Relaxed point defects in Ge8Se7S (P-1)

Each is one defect in a periodic cell, named by the atoms that it adds and removes. Nearby atoms may have rearranged, and its site needn't be the most stable one. Unless it was free, the lattice is the bulk crystal's, which may come from another functional.

One interstitial Se atom (Ge48S6Se43, charge -1, atomic moments summing to 0.7 μB), loosely relaxed in r2SCAN+rVV10:
97
Lattice="-0.8654 -5.8709 10.9001 -1.4196 9.7018 10.9133 -12.9297 -7.7623 0.0018" pbc="T T T"
Ge -10.882 -5.831 1.334
Ge -1.072 0.115 1.312
Ge -7.622 -3.853 1.361
Ge -4.356 -1.83 1.364
Ge -5.122 -4.24 2.871
Se -10.479 -6.374 3.831
Se -0.765 -0.525 3.833
Se -7.568 -4.238 3.906
Se -4.036 -2.07 3.905
Ge -10.331 -3.011 4.043
Ge -7.967 -6.754 4.128
Ge -1.635 -2.896 4.134
Ge -7.089 -1.059 4.148
Ge -3.823 0.912 4.108
Ge -0.625 2.896 4.093
Ge -11.342 -4.854 6.801
Ge -2.616 -4.782 6.842
Ge -1.66 0.98 6.81
Ge -9.029 -8.715 6.864
Ge -5.782 -6.774 6.881
Ge -8.136 -2.907 6.863
Ge -4.946 -0.916 6.913
Se -4.741 2.447 7.024
Se -12.086 -7.29 7.053
Se -8.849 -5.356 7.105
Se -5.646 -3.36 7.149
Se -11.254 -1.403 7.136
Se -2.439 -1.432 7.128
Se -7.984 0.479 7.102
Se -1.504 4.411 7.101
S -9.342 -8.235 9.24
Se -12.546 -10.212 9.293
Se -11.66 -4.364 9.303
Se -8.439 -2.438 9.348
S -14.036 -0.41 9.277
S -5.226 -0.45 9.27
Se -1.962 1.453 9.301
Se -7.526 3.388 9.28
Se -4.268 5.342 9.29
Se -6.1 -6.308 9.402
Se -2.861 -4.339 9.439
Se -10.772 1.481 9.354
Ge -11.724 -7.792 9.548
Ge -4.503 1.877 9.522
Ge -8.625 -5.922 9.615
Ge -10.931 -1.94 9.622
Ge -2.105 -1.923 9.636
Ge -7.609 -0.003 9.608
Ge -1.234 3.883 9.601
Ge -5.364 -3.848 9.657
Ge -13.95 -7.861 12.226
Ge -4.261 -2.077 12.229
S -5.557 3.78 12.182
Ge -10.645 -5.899 12.307
Ge -7.566 -4.08 12.281
Ge -13.14 -1.998 12.255
Ge -9.833 -0.017 12.254
Ge -6.509 1.628 12.256
Ge -3.216 3.615 12.283
Se -11.033 -9.245 12.427
Se -7.759 -7.281 12.501
Se -13.155 -5.436 12.488
Se -4.433 -5.227 12.502
Se -6.771 -1.672 12.473
Se -12.35 0.427 12.513
Se -3.54 0.411 12.455
S -9.941 -3.59 12.587
S -1.173 -3.486 12.607
Se -8.998 2.394 12.565
Se -2.719 6.176 12.57
Se -13.734 -8.296 14.74
Se -12.757 -2.549 14.729
Se -3.965 -2.452 14.736
Se -9.528 -0.623 14.727
Se -10.456 -6.437 14.817
Se -7.208 -4.508 14.79
Se -6.28 1.127 14.751
Se -3.029 3.201 14.79
Ge -10.261 -3.054 14.949
Ge -13.45 -5.009 14.979
Ge -7.039 -1.238 14.957
Ge -3.759 0.708 14.971
Ge -12.637 0.898 15.003
Se -5.812 4.117 15.578
Ge -8.113 -2.953 17.667
Ge -13.681 -1.014 17.707
Ge -4.863 -0.983 17.689
Ge -14.612 -6.764 17.804
Ge -11.347 -4.86 17.757
Se -14.399 -3.442 17.964
Se -11.184 -1.451 18.002
Se -7.957 0.471 18.025
Se -4.713 2.451 18.093
Ge -14.173 -3.959 20.449
Ge -10.879 -1.962 20.502
Ge -7.627 -0.075 20.511
Ge -4.35 1.89 20.549

One interstitial Ge atom (Ge49S6Se42, charge +4), relaxed in r2SCAN+rVV10:
97
Lattice="-0.8654 -5.8709 10.9001 -1.4196 9.7018 10.9133 -12.9297 -7.7623 0.0018" pbc="T T T"
Ge -7.72 -3.797 0.87
Ge -4.392 -1.918 0.91
Ge -10.838 -5.891 1.334
Ge -0.925 -0.006 1.329
Se -7.07 -4.55 3.508
Se -3.992 -2.669 3.547
Se -10.478 -6.342 3.865
Se -0.81 -0.547 3.865
Ge -10.302 -3.032 4.058
Ge -3.838 0.941 4.121
Ge -0.571 2.795 4.071
Ge -6.107 -2.69 4.718
Ge -12.298 -10.666 6.846
Ge -11.404 -4.852 6.837
Ge -2.595 -4.875 6.84
Ge -1.651 0.987 6.844
Ge -9.046 -8.702 6.905
Se -8.888 -5.297 7.044
Se -5.791 -3.185 7.009
Ge -8.416 -2.796 6.967
Ge -4.902 -0.684 6.982
Se -12.09 -7.287 7.087
Se -11.238 -1.422 7.13
Se -2.468 -1.421 7.118
Se -7.972 0.475 7.06
Se -4.743 2.424 7.074
Se -1.509 4.407 7.104
Se -12.564 -10.188 9.331
S -9.361 -8.181 9.28
Se -6.109 -6.337 9.343
S -14.034 -0.43 9.294
S -5.236 -0.436 9.308
Se -1.964 1.443 9.336
Se -10.779 1.486 9.344
Se -7.54 3.401 9.316
Se -4.274 5.315 9.336
Se -2.802 -4.396 9.374
Se -11.671 -4.346 9.359
Se -8.432 -2.393 9.426
Ge -8.644 -5.835 9.528
Ge -11.78 -7.764 9.582
Ge -10.962 -1.9 9.643
Ge -2.125 -1.931 9.618
Ge -7.628 0.06 9.566
Ge -4.468 1.879 9.587
Ge -1.252 3.889 9.605
Ge -5.144 -4.12 10.272
Ge -10.784 -5.666 12.115
Ge -13.949 -7.832 12.236
Ge -7.691 -3.809 12.186
Ge -13.122 -1.956 12.245
Ge -9.878 0.02 12.242
Ge -6.597 1.823 12.227
Ge -3.327 3.774 12.221
Se -7.745 -7.247 12.293
Ge -4.317 -1.986 12.281
Se -10.981 -9.289 12.442
Se -4.388 -5.447 12.447
S -5.743 4.101 12.396
Se -3.54 0.407 12.536
Se -12.375 0.471 12.537
Se -13.256 -5.369 12.554
S -1.144 -3.572 12.591
S -10.04 -3.39 12.582
Se -6.813 -1.472 12.563
Se -9.087 2.439 12.586
Se -2.696 6.255 12.582
Ge -8.135 -6.62 14.592
Se -13.639 -8.385 14.739
Se -10.491 -6.391 14.734
Ge -5.929 4.407 14.697
Se -7.227 -4.419 14.756
Se -12.825 -2.455 14.763
Se -3.967 -2.548 14.753
Se -9.604 -0.496 14.761
Se -6.312 1.405 14.776
Se -3.107 3.307 14.766
Ge -10.33 -2.938 15.002
Ge -13.533 -4.888 15.068
Ge -7.127 -1.001 15.078
Ge -12.646 0.918 15.058
Ge -3.817 0.862 15.06
Ge -9.471 2.743 15.113
Ge -2.787 6.722 15.117
Ge -11.346 -4.876 17.746
Ge -8.106 -2.947 17.713
Ge -4.858 -1.001 17.732
Ge -7.157 2.88 17.741
Ge -14.609 -6.779 17.809
Se -14.449 -3.4 18
Se -11.21 -1.43 17.99
Se -7.963 0.475 17.99
Se -4.684 2.369 17.986
Ge -14.18 -3.983 20.504
Ge -10.904 -1.964 20.462
Ge -7.622 -0.065 20.457
Ge -4.337 1.873 20.47

One interstitial Ge atom (Ge49S6Se42, charge +2), relaxed in r2SCAN+rVV10:
97
Lattice="-0.8654 -5.8709 10.9001 -1.4196 9.7018 10.9133 -12.9297 -7.7623 0.0018" pbc="T T T"
Ge -10.853 -5.852 1.331
Ge -1.029 0.041 1.349
Ge -5.463 -3.873 1.935
Se -10.46 -6.324 3.83
Se -4.096 -2.581 3.783
Se -0.826 -0.556 3.84
Se -7.154 -4.425 3.869
Ge -10.276 -2.942 4.046
Ge -7.097 -1 4.012
Ge -3.897 0.925 4.091
Ge -0.588 2.82 4.055
Ge -4.887 -4.657 5.038
Ge -12.297 -10.665 6.799
Ge -9.058 -8.745 6.801
Ge -11.382 -4.824 6.788
Ge -8.232 -2.861 6.824
Ge -1.679 0.993 6.791
Ge -4.928 -0.827 6.863
Se -12.105 -7.265 7.049
Se -8.873 -5.326 7.071
Se -11.243 -1.407 7.135
Se -2.459 -1.428 7.061
Se -7.977 0.475 7.08
Se -4.746 2.417 7.086
Se -1.52 4.41 7.114
Se -5.704 -3.297 7.154
S -5.227 -0.446 9.24
Se -12.593 -10.168 9.29
S -9.44 -8.115 9.255
Se -6.126 -6.249 9.265
Se -11.673 -4.351 9.304
Se -2.834 -4.375 9.326
Se -8.422 -2.425 9.329
S -14.039 -0.426 9.301
Se -1.971 1.441 9.308
Se -7.534 3.411 9.339
Se -10.759 1.486 9.362
Se -4.316 5.316 9.369
Ge -11.904 -7.72 9.556
Ge -8.687 -5.76 9.586
Ge -10.925 -1.928 9.63
Ge -2.148 -1.908 9.571
Ge -7.608 0 9.575
Ge -4.489 1.851 9.595
Ge -1.242 3.877 9.605
Ge -5.282 -3.853 9.688
Ge -8.758 -9.354 11.33
Ge -5.386 -7.386 11.518
Ge -13.964 -7.82 12.238
Ge -9.838 -0.014 12.244
Se -7.828 -7.085 12.31
Ge -10.719 -5.788 12.256
Ge -7.609 -3.914 12.266
Ge -13.083 -2.006 12.256
Ge -4.294 -2.007 12.255
Ge -6.571 1.807 12.349
Ge -3.297 3.727 12.348
Se -11.055 -9.241 12.402
Se -13.227 -5.385 12.534
Se -4.404 -5.241 12.451
Se -6.785 -1.506 12.539
Se -12.353 0.445 12.508
Se -3.549 0.425 12.532
Se -9.057 2.424 12.53
Se -2.669 6.209 12.51
S -9.984 -3.489 12.573
S -1.157 -3.543 12.577
S -5.611 3.894 13.004
Se -13.658 -8.364 14.735
Se -3.96 -2.532 14.747
Se -9.561 -0.558 14.745
Se -10.451 -6.37 14.755
Se -7.249 -4.425 14.762
Se -12.777 -2.503 14.755
Se -6.306 1.293 14.862
Se -2.991 3.265 14.851
Ge -10.286 -2.999 14.951
Ge -7.078 -1.121 15.048
Ge -3.769 0.821 15.046
Ge -12.659 0.937 14.998
Ge -9.378 2.846 14.994
Ge -2.976 6.685 14.976
Ge -13.447 -4.964 15.056
Ge -7.112 2.757 17.616
Ge -11.34 -4.87 17.736
Ge -8.101 -2.974 17.688
Ge -4.87 -1.019 17.741
Ge -14.604 -6.776 17.801
Ge -3.935 4.791 17.76
Se -7.988 0.406 17.929
Se -14.391 -3.413 18.022
Se -11.209 -1.437 18.002
Se -4.661 2.344 18.02
Ge -7.661 -0.05 20.388
Ge -14.159 -3.985 20.545
Ge -10.89 -1.965 20.477
Ge -4.342 1.861 20.526

S in place of one Ge atom (Ge47S7Se42, charge +2), relaxed in r2SCAN+rVV10:
96
Lattice="-0.8654 -5.8709 10.9001 -1.4196 9.7018 10.9133 -12.9297 -7.7623 0.0018" pbc="T T T"
Ge -10.821 -6.009 1.347
Ge -4.207 -2.103 1.35
Ge -1.03 -0.036 1.335
S -7.687 -3.661 1.764
Se -10.459 -6.376 3.849
Se -4.002 -2.563 3.847
Se -0.789 -0.545 3.848
Se -7.195 -4.49 3.926
Ge -0.556 2.764 4.017
Ge -3.855 0.865 4.087
Ge -10.34 -2.84 4.231
Ge -7.207 -0.899 4.346
Ge -12.276 -10.648 6.833
Ge -9.045 -8.676 6.843
Ge -5.795 -6.785 6.845
Ge -11.385 -4.804 6.831
Ge -2.588 -4.838 6.826
Ge -1.685 0.996 6.818
Ge -8.148 -2.868 6.882
Ge -4.932 -0.926 6.888
Se -12.105 -7.246 7.048
Se -8.884 -5.3 7.049
Se -7.98 0.513 7.034
Se -4.745 2.433 7.038
Se -5.667 -3.368 7.114
Se -11.243 -1.403 7.07
Se -2.437 -1.432 7.104
Se -1.52 4.411 7.077
S -9.351 -8.194 9.207
S -14.03 -0.409 9.231
S -5.231 -0.427 9.245
Se -12.531 -10.171 9.336
Se -6.112 -6.346 9.341
Se -2.862 -4.372 9.324
Se -11.666 -4.33 9.336
Se -10.778 1.498 9.287
Se -1.972 1.463 9.31
Se -7.541 3.419 9.289
Se -4.308 5.356 9.303
Se -8.439 -2.402 9.356
Ge -11.726 -7.739 9.521
Ge -8.628 -5.9 9.527
Ge -4.498 1.887 9.542
Ge -5.366 -3.903 9.605
Ge -10.94 -1.886 9.578
Ge -2.113 -1.935 9.599
Ge -7.6 0.02 9.553
Ge -1.254 3.908 9.574
Ge -13.956 -7.795 12.197
Ge -10.758 -5.713 12.2
Ge -7.642 -3.928 12.209
Ge -4.259 -2.063 12.202
Ge -13.106 -1.971 12.188
Ge -9.852 -0.012 12.188
Ge -6.584 1.956 12.201
Ge -3.486 3.842 12.198
S -14.033 -11.356 12.548
Se -10.813 -9.286 12.538
Se -4.444 -5.514 12.494
Se -13.27 -5.351 12.512
Se -6.759 -1.553 12.49
Se -3.524 0.378 12.484
Se -12.357 0.468 12.496
Se -9.097 2.436 12.475
S -5.884 4.271 12.545
Se -2.681 6.269 12.483
Se -7.703 -7.432 12.599
S -10 -3.439 12.571
Se -13.649 -8.388 14.69
Se -7.23 -4.458 14.711
Se -3.919 -2.601 14.689
Se -12.796 -2.464 14.698
Se -9.551 -0.519 14.689
Se -6.32 1.375 14.701
Se -3.159 3.351 14.712
Se -10.516 -6.297 14.765
Ge -6.037 4.674 14.907
Ge -13.574 -4.868 15.021
Ge -10.299 -2.962 14.956
Ge -7.072 -1.048 14.994
Ge -12.65 0.887 15.032
Ge -3.831 0.894 14.998
Ge -9.414 2.739 14.962
Ge -2.909 6.705 15.008
Ge -11.351 -4.847 17.687
Ge -8.096 -2.914 17.683
Ge -4.878 -1 17.702
Ge -14.618 -6.77 17.757
Se -14.441 -3.385 17.959
Se -11.195 -1.417 17.961
Se -7.973 0.492 17.979
Se -4.72 2.418 17.972
Ge -14.166 -3.975 20.44
Ge -10.908 -1.929 20.446
Ge -7.671 -0.015 20.464
Ge -4.347 1.904 20.453

S in place of one Ge atom (Ge47S7Se42, charge +1, atomic moments summing to 0.7 μB), loosely relaxed in r2SCAN+rVV10:
96
Lattice="-0.8654 -5.8709 10.9001 -1.4196 9.7018 10.9133 -12.9297 -7.7623 0.0018" pbc="T T T"
Ge -10.825 -5.893 1.332
Ge -4.259 -2.079 1.343
Ge -1.03 -0.006 1.339
S -7.809 -3.517 1.816
Se -10.432 -6.333 3.83
Se -4.017 -2.557 3.838
Se -0.79 -0.526 3.843
Ge -0.579 2.791 4.034
Se -7.063 -4.626 4.061
Ge -10.377 -2.869 4.085
Ge -3.863 0.888 4.097
Ge -7.162 -0.91 4.204
Ge -12.269 -10.676 6.801
Ge -9.052 -8.689 6.835
Ge -5.791 -6.788 6.847
Ge -2.577 -4.852 6.821
Ge -11.372 -4.819 6.81
Ge -8.126 -2.906 6.838
Ge -1.692 0.999 6.817
Ge -4.934 -0.929 6.891
Se -12.112 -7.255 7.027
Se -7.976 0.5 7.047
Se -8.88 -5.334 7.066
Se -5.641 -3.375 7.138
Se -11.237 -1.414 7.067
Se -2.436 -1.429 7.099
Se -4.752 2.438 7.055
Se -1.524 4.409 7.079
S -9.36 -8.202 9.2
S -14.024 -0.417 9.234
S -5.234 -0.425 9.248
Se -12.542 -10.179 9.298
Se -6.116 -6.337 9.339
Se -2.854 -4.374 9.327
Se -11.673 -4.335 9.314
Se -8.428 -2.413 9.328
Se -10.773 1.489 9.292
Se -1.973 1.461 9.31
Se -7.543 3.426 9.304
Se -4.32 5.357 9.31
Ge -11.73 -7.748 9.504
Ge -8.642 -5.902 9.539
Ge -5.359 -3.9 9.623
Ge -10.927 -1.898 9.569
Ge -2.113 -1.938 9.591
Ge -7.612 0.011 9.56
Ge -4.497 1.884 9.556
Ge -1.252 3.91 9.575
Ge -10.739 -5.748 12.202
Ge -7.614 -3.928 12.244
Ge -13.095 -1.978 12.206
Ge -4.274 -2.043 12.202
Ge -9.84 -0.023 12.194
Ge -6.572 1.942 12.216
Ge -3.473 3.819 12.221
Ge -13.963 -7.831 12.256
Se -11.006 -9.168 12.419
Se -7.72 -7.327 12.526
Se -4.446 -5.496 12.503
Se -13.257 -5.386 12.494
Se -6.766 -1.529 12.493
Se -3.54 0.391 12.492
Se -12.35 0.461 12.494
Se -9.083 2.415 12.484
Se -2.671 6.258 12.488
S -1.128 -3.559 12.561
S -9.981 -3.461 12.556
S -5.852 4.247 12.559
Se -10.502 -6.31 14.742
Se -3.938 -2.58 14.696
Se -12.783 -2.488 14.704
Se -9.554 -0.56 14.693
Se -6.335 1.4 14.727
Se -3.102 3.329 14.729
Se -13.723 -8.346 14.756
Se -7.232 -4.406 14.755
Ge -10.286 -3.002 14.935
Ge -6.004 4.643 14.932
Ge -13.531 -4.908 14.998
Ge -7.072 -1.038 15
Ge -12.635 0.938 15.014
Ge -3.84 0.899 15.006
Ge -9.372 2.718 14.975
Ge -2.928 6.727 14.997
Ge -11.343 -4.859 17.694
Ge -8.109 -2.926 17.7
Ge -4.882 -0.996 17.713
Ge -14.609 -6.775 17.756
Se -14.428 -3.409 17.961
Se -11.193 -1.44 17.964
Se -7.974 0.486 17.984
Se -4.712 2.41 17.983
Ge -14.159 -3.981 20.453
Ge -10.915 -1.931 20.46
Ge -7.686 -0.003 20.479
Ge -4.341 1.898 20.467

Se in place of one Ge atom (Ge47S6Se43, charge +2), loosely relaxed in r2SCAN+rVV10:
96
Lattice="-0.8654 -5.8709 10.9001 -1.4196 9.7018 10.9133 -12.9297 -7.7623 0.0018" pbc="T T T"
Ge -10.84 -5.981 1.348
Ge -4.206 -2.072 1.347
Ge -1.025 -0.031 1.344
Se -7.642 -3.749 1.642
Se -10.463 -6.381 3.85
Se -3.993 -2.563 3.845
Se -7.191 -4.495 3.947
Se -0.791 -0.541 3.856
Ge -0.569 2.776 4.031
Ge -3.857 0.878 4.092
Ge -10.363 -2.853 4.212
Ge -7.178 -0.896 4.309
Ge -12.277 -10.656 6.826
Ge -9.044 -8.681 6.847
Ge -5.791 -6.788 6.841
Ge -11.389 -4.807 6.831
Ge -2.586 -4.839 6.827
Ge -1.688 0.996 6.817
Ge -8.157 -2.854 6.887
Ge -4.929 -0.924 6.884
Se -12.107 -7.251 7.041
Se -8.885 -5.295 7.042
Se -7.978 0.506 7.037
Se -4.743 2.432 7.042
Se -5.672 -3.363 7.11
Se -11.24 -1.411 7.072
Se -2.435 -1.433 7.102
Se -1.519 4.406 7.078
S -9.355 -8.188 9.207
S -14.029 -0.41 9.235
S -5.232 -0.428 9.242
Se -12.534 -10.171 9.326
Se -6.115 -6.338 9.329
Se -2.865 -4.372 9.323
Se -11.666 -4.33 9.336
Se -10.778 1.496 9.284
Se -1.972 1.457 9.311
Se -7.542 3.421 9.288
Se -4.312 5.353 9.306
Se -8.437 -2.401 9.362
Ge -11.733 -7.736 9.514
Ge -8.633 -5.889 9.516
Ge -4.496 1.883 9.545
Ge -5.369 -3.895 9.599
Ge -10.94 -1.886 9.58
Ge -2.114 -1.936 9.597
Ge -7.599 0.026 9.556
Ge -1.255 3.905 9.574
Ge -13.951 -7.807 12.225
Ge -10.755 -5.718 12.193
Ge -7.637 -3.927 12.22
Ge -4.262 -2.056 12.204
Ge -13.102 -1.977 12.191
Ge -9.854 -0.023 12.195
Ge -6.582 1.951 12.203
Ge -3.48 3.841 12.2
Se -10.916 -9.276 12.524
Se -4.426 -5.492 12.498
Se -13.265 -5.362 12.517
Se -6.76 -1.547 12.496
Se -3.521 0.381 12.488
Se -12.353 0.46 12.499
Se -9.097 2.423 12.483
S -5.878 4.268 12.547
Se -2.677 6.265 12.485
Se -7.66 -7.356 12.588
S -1.122 -3.59 12.558
S -9.996 -3.442 12.575
Se -13.681 -8.374 14.724
Se -10.499 -6.32 14.749
Se -7.226 -4.433 14.728
Se -3.929 -2.586 14.697
Se -12.793 -2.47 14.701
Se -9.555 -0.519 14.698
Se -6.319 1.38 14.706
Se -3.153 3.354 14.717
Ge -6.021 4.672 14.911
Ge -13.567 -4.873 15.026
Ge -10.298 -2.969 14.96
Ge -7.072 -1.041 14.998
Ge -12.652 0.887 15.032
Ge -3.832 0.899 14.999
Ge -9.42 2.726 14.974
Ge -2.904 6.707 15.008
Ge -11.347 -4.857 17.685
Ge -8.096 -2.923 17.684
Ge -4.877 -1.003 17.706
Ge -14.617 -6.775 17.76
Se -14.44 -3.392 17.955
Se -11.193 -1.425 17.958
Se -7.968 0.488 17.983
Se -4.718 2.415 17.972
Ge -14.167 -3.973 20.442
Ge -10.911 -1.935 20.44
Ge -7.669 -0.015 20.466
Ge -4.347 1.903 20.456

Se in place of one Ge atom (Ge47S6Se43, charge +1, atomic moments summing to 0.7 μB), loosely relaxed in r2SCAN+rVV10:
96
Lattice="-0.8654 -5.8709 10.9001 -1.4196 9.7018 10.9133 -12.9297 -7.7623 0.0018" pbc="T T T"
Ge -10.97 -5.72 1.247
Ge -1.057 0.026 1.33
Ge -4.207 -2.071 1.382
Se -7.424 -3.812 1.667
Se -10.484 -6.276 3.764
Se -0.789 -0.525 3.83
Se -7.056 -4.497 3.927
Se -3.937 -2.595 3.864
Ge -10.391 -2.924 3.984
Ge -11.218 -8.712 4.078
Ge -3.895 0.883 4.104
Ge -0.653 2.79 4.061
Ge -7.192 -0.905 4.362
Ge -12.273 -10.679 6.768
Ge -9.058 -8.671 6.843
Ge -5.786 -6.787 6.83
Ge -2.57 -4.854 6.82
Ge -11.373 -4.811 6.773
Ge -1.688 1.006 6.807
Ge -8.156 -2.86 6.872
Ge -4.934 -0.923 6.877
Se -12.103 -7.249 7.001
Se -8.875 -5.306 7.024
Se -5.667 -3.362 7.106
Se -11.241 -1.4 7.094
Se -2.441 -1.422 7.09
Se -7.984 0.512 7.053
Se -4.754 2.435 7.065
Se -1.529 4.414 7.107
S -9.36 -8.19 9.208
S -5.229 -0.436 9.241
Se -12.555 -10.163 9.266
Se -6.114 -6.331 9.317
Se -2.867 -4.361 9.319
Se -11.659 -4.34 9.292
S -14.029 -0.407 9.252
Se -1.965 1.446 9.305
Se -10.78 1.516 9.304
Se -7.548 3.439 9.307
Se -4.312 5.356 9.32
Se -8.429 -2.414 9.355
Ge -11.736 -7.731 9.491
Ge -8.636 -5.889 9.512
Ge -5.372 -3.89 9.597
Ge -10.941 -1.904 9.587
Ge -2.125 -1.918 9.583
Ge -7.597 0.01 9.577
Ge -4.484 1.872 9.565
Ge -1.235 3.884 9.595
Ge -10.685 -5.789 12.233
Ge -7.643 -3.922 12.203
Ge -13.051 -1.984 12.201
Ge -4.303 -2.036 12.228
Ge -9.852 -0.017 12.198
Ge -6.562 1.915 12.247
Ge -3.4 3.786 12.232
Se -11.336 -9.084 12.365
Ge -13.899 -7.909 12.36
Se -13.203 -5.454 12.495
Se -4.444 -5.482 12.512
Se -6.8 -1.536 12.51
Se -3.566 0.387 12.485
Se -12.346 0.458 12.482
Se -9.09 2.424 12.474
Se -2.622 6.235 12.483
S -9.998 -3.462 12.558
S -1.27 -3.516 12.57
S -5.774 4.203 12.572
Se -7.593 -7.425 12.653
Se -7.252 -4.444 14.727
Se -4.006 -2.566 14.732
Se -12.767 -2.513 14.705
Se -9.574 -0.53 14.701
Se -3.07 3.3 14.74
Se -13.758 -8.347 14.842
Se -10.504 -6.34 14.76
Se -6.341 1.383 14.75
Ge -10.276 -2.994 14.935
Ge -9.447 2.779 14.943
Ge -5.921 4.612 14.936
Ge -13.496 -4.938 15.005
Ge -7.101 -1.039 15.021
Ge -3.836 0.859 14.983
Ge -2.851 6.71 14.988
Ge -11.359 -4.85 17.714
Ge -8.104 -2.915 17.706
Ge -4.882 -0.997 17.723
Ge -14.613 -6.767 17.782
Se -14.425 -3.409 17.954
Se -11.194 -1.426 17.961
Se -7.978 0.499 17.986
Se -4.713 2.413 17.988
Ge -14.17 -3.963 20.46
Ge -10.921 -1.909 20.456
Ge -7.667 -0.002 20.485
Ge -4.345 1.903 20.48

Ge in place of one S atom (Ge49S5Se42, charge -2), loosely relaxed in r2SCAN+rVV10:
96
Lattice="-0.8654 -5.8709 10.9001 -1.4196 9.7018 10.9133 -12.9297 -7.7623 0.0018" pbc="T T T"
Ge -7.552 -3.908 1.306
Ge -4.265 -1.93 1.31
Ge -10.908 -5.847 1.368
Ge -1.052 0.065 1.369
Se -10.465 -6.374 3.847
Se -7.201 -4.467 3.783
Se -3.986 -2.549 3.781
Se -0.757 -0.555 3.854
Ge -10.348 -2.941 4.114
Ge -0.694 2.868 4.125
Ge -7.069 -1.007 4.17
Ge -3.843 0.992 4.216
Ge -5.831 -6.77 6.836
Ge -11.369 -4.855 6.787
Ge -2.605 -4.819 6.765
Ge -8.164 -2.916 6.824
Ge -1.671 1.006 6.806
Ge -12.289 -10.635 6.857
Ge -9.056 -8.696 6.862
Ge -4.93 -0.938 6.939
Se -5.671 -3.404 7.018
Se -2.407 -1.435 7.015
Se -12.099 -7.276 7.072
Se -8.876 -5.364 7.06
Se -11.257 -1.394 7.101
Se -8.026 0.506 7.138
Se -4.742 2.408 7.137
Se -1.476 4.406 7.103
S -9.362 -8.214 9.24
S -14.053 -0.392 9.234
Se -4.295 5.402 9.243
Se -12.574 -10.164 9.345
Se -6.11 -6.317 9.332
Se -11.66 -4.355 9.306
Se -2.921 -4.287 9.273
Se -8.469 -2.469 9.32
Se -10.84 1.507 9.31
Se -1.938 1.47 9.311
Se -7.539 3.423 9.332
Ge -5.207 -0.483 9.401
Ge -5.409 -3.802 9.493
Ge -2.206 -1.86 9.49
Ge -11.742 -7.762 9.579
Ge -8.622 -5.912 9.572
Ge -10.925 -1.941 9.591
Ge -7.668 -0.042 9.648
Ge -1.224 3.878 9.596
Ge -4.455 1.903 9.655
Ge -4.463 -1.69 11.533
Ge -13.075 -1.991 12.221
Ge -9.783 -0.102 12.188
Ge -6.556 1.906 12.237
Ge -3.466 3.784 12.163
Ge -13.988 -7.819 12.251
Ge -10.694 -5.839 12.285
Ge -7.58 -3.951 12.291
Se -10.92 -9.293 12.516
Se -7.654 -7.36 12.535
Se -13.202 -5.39 12.522
Se -6.885 -1.502 12.492
Se -12.33 0.428 12.494
Se -3.523 0.536 12.493
Se -9.078 2.335 12.493
S -5.835 4.219 12.54
Se -2.638 6.259 12.459
Se -4.417 -5.385 12.574
S -9.97 -3.54 12.605
S -1.191 -3.514 12.629
Se -13.703 -8.328 14.75
Se -12.77 -2.496 14.728
Se -9.538 -0.595 14.744
Se -3.102 3.337 14.739
Se -10.448 -6.388 14.787
Se -7.227 -4.438 14.802
Se -3.993 -2.494 14.774
Se -6.314 1.361 14.754
Ge -6.106 4.712 14.903
Ge -2.913 6.694 14.949
Ge -13.547 -4.909 15.02
Ge -10.269 -3.023 14.974
Ge -7.024 -1.087 14.994
Ge -12.613 0.885 14.993
Ge -3.822 0.874 15.009
Ge -9.391 2.819 14.981
Ge -4.824 -1.098 17.55
Ge -11.36 -4.837 17.719
Ge -8.097 -2.96 17.742
Ge -14.615 -6.763 17.774
Se -14.468 -3.363 17.97
Se -11.205 -1.437 18.01
Se -7.988 0.499 18.005
Se -4.747 2.456 17.968
Ge -14.211 -3.95 20.469
Ge -10.914 -1.946 20.503
Ge -7.629 -0.007 20.499
Ge -4.384 1.92 20.464
